Relaxed structures: Ba2BN2H

In Ba2BN2H, every Ba atom was replaced by Ca or Sr. Each began in the structure of Ba2BN2H, and the atoms and the lattice relaxed within its symmetry.

Ba2BN2H (R-3m), relaxed in PBEsol (Quantum ESPRESSO):
{"group": "R-3m", "cell": {"a": 4.281, "c": 24.434}, "sites": [["B", "3a", 0, 0, 0], ["Ba", "6c", 0, 0, 0.2416], ["H", "3b", 0, 0, 0.5], ["N", "6c", 0, 0, 0.0552]]}

Ba2BN2H (R-3m), relaxed in r2SCAN (VASP):
{"group": "R-3m", "cell": {"a": 4.315, "c": 24.652}, "sites": [["B", "3a", 0, 0, 0], ["Ba", "6c", 0, 0, 0.2423], ["H", "3b", 0, 0, 0.5], ["N", "6c", 0, 0, 0.0544]]}

Ba2BN2H (R-3m), relaxed in LDA (SIESTA):
{"group": "R-3m", "cell": {"a": 4.237, "c": 24.128}, "sites": [["B", "3a", 0, 0, 0], ["Ba", "6c", 0, 0, 0.2411], ["H", "3b", 0, 0, 0.5], ["N", "6c", 0, 0, 0.0562]]}

Ca2BN2H (R-3m), relaxed in PBEsol (Quantum ESPRESSO):
{"group": "R-3m", "cell": {"a": 3.727, "c": 22.773}, "sites": [["B", "3a", 0, 0, 0], ["Ca", "6c", 0, 0, 0.2383], ["H", "3b", 0, 0, 0.5], ["N", "6c", 0, 0, 0.059]]}

Ca2BN2H (R-3m), relaxed in r2SCAN (VASP):
{"group": "R-3m", "cell": {"a": 3.763, "c": 22.967}, "sites": [["B", "3a", 0, 0, 0], ["Ca", "6c", 0, 0, 0.2388], ["H", "3b", 0, 0, 0.5], ["N", "6c", 0, 0, 0.0582]]}

Ca2BN2H (R-3m), relaxed in LDA (SIESTA):
{"group": "R-3m", "cell": {"a": 3.68, "c": 22.557}, "sites": [["B", "3a", 0, 0, 0], ["Ca", "6c", 0, 0, 0.2375], ["H", "3b", 0, 0, 0.5], ["N", "6c", 0, 0, 0.0599]]}

Sr2BN2H (R-3m), relaxed in PBEsol (Quantum ESPRESSO):
{"group": "R-3m", "cell": {"a": 4.0, "c": 23.532}, "sites": [["B", "3a", 0, 0, 0], ["H", "3b", 0, 0, 0.5], ["N", "6c", 0, 0, 0.0572], ["Sr", "6c", 0, 0, 0.2401]]}

Sr2BN2H (R-3m), relaxed in r2SCAN (VASP):
{"group": "R-3m", "cell": {"a": 4.042, "c": 23.776}, "sites": [["B", "3a", 0, 0, 0], ["H", "3b", 0, 0, 0.5], ["N", "6c", 0, 0, 0.0564], ["Sr", "6c", 0, 0, 0.2406]]}

Sr2BN2H (R-3m), relaxed in LDA (SIESTA):
{"group": "R-3m", "cell": {"a": 3.965, "c": 23.33}, "sites": [["B", "3a", 0, 0, 0], ["H", "3b", 0, 0, 0.5], ["N", "6c", 0, 0, 0.058], ["Sr", "6c", 0, 0, 0.2393]]}

Sr2BN2H (R-3m), held on the lattice of Ba2BN2H, relaxed in HSE06 (VASP):
{"group": "R-3m", "cell": {"a": 4.295, "c": 24.928}, "sites": [["B", "3a", 0, 0, 0], ["H", "3b", 0, 0, 0.5], ["N", "6c", 0, 0, 0.054], ["Sr", "6c", 0, 0, 0.2469]]}

Sr2BN2H (R-3m), held on the lattice of Ba2BN2H, relaxed in PBEsol (Quantum ESPRESSO):
{"group": "R-3m", "cell": {"a": 4.281, "c": 24.434}, "sites": [["B", "3a", 0, 0, 0], ["H", "3b", 0, 0, 0.5], ["N", "6c", 0, 0, 0.0555], ["Sr", "6c", 0, 0, 0.2461]]}

Sr2BN2H (R-3m), held on the lattice of Ba2BN2H, relaxed in r2SCAN (VASP):
{"group": "R-3m", "cell": {"a": 4.315, "c": 24.648}, "sites": [["B", "3a", 0, 0, 0], ["H", "3b", 0, 0, 0.5], ["N", "6c", 0, 0, 0.0548], ["Sr", "6c", 0, 0, 0.2464]]}

Sr2BN2H (R-3m), held on the lattice of Ba2BN2H, relaxed in LDA (SIESTA):
{"group": "R-3m", "cell": {"a": 4.237, "c": 24.126}, "sites": [["B", "3a", 0, 0, 0], ["H", "3b", 0, 0, 0.5], ["N", "6c", 0, 0, 0.0566], ["Sr", "6c", 0, 0, 0.2452]]}
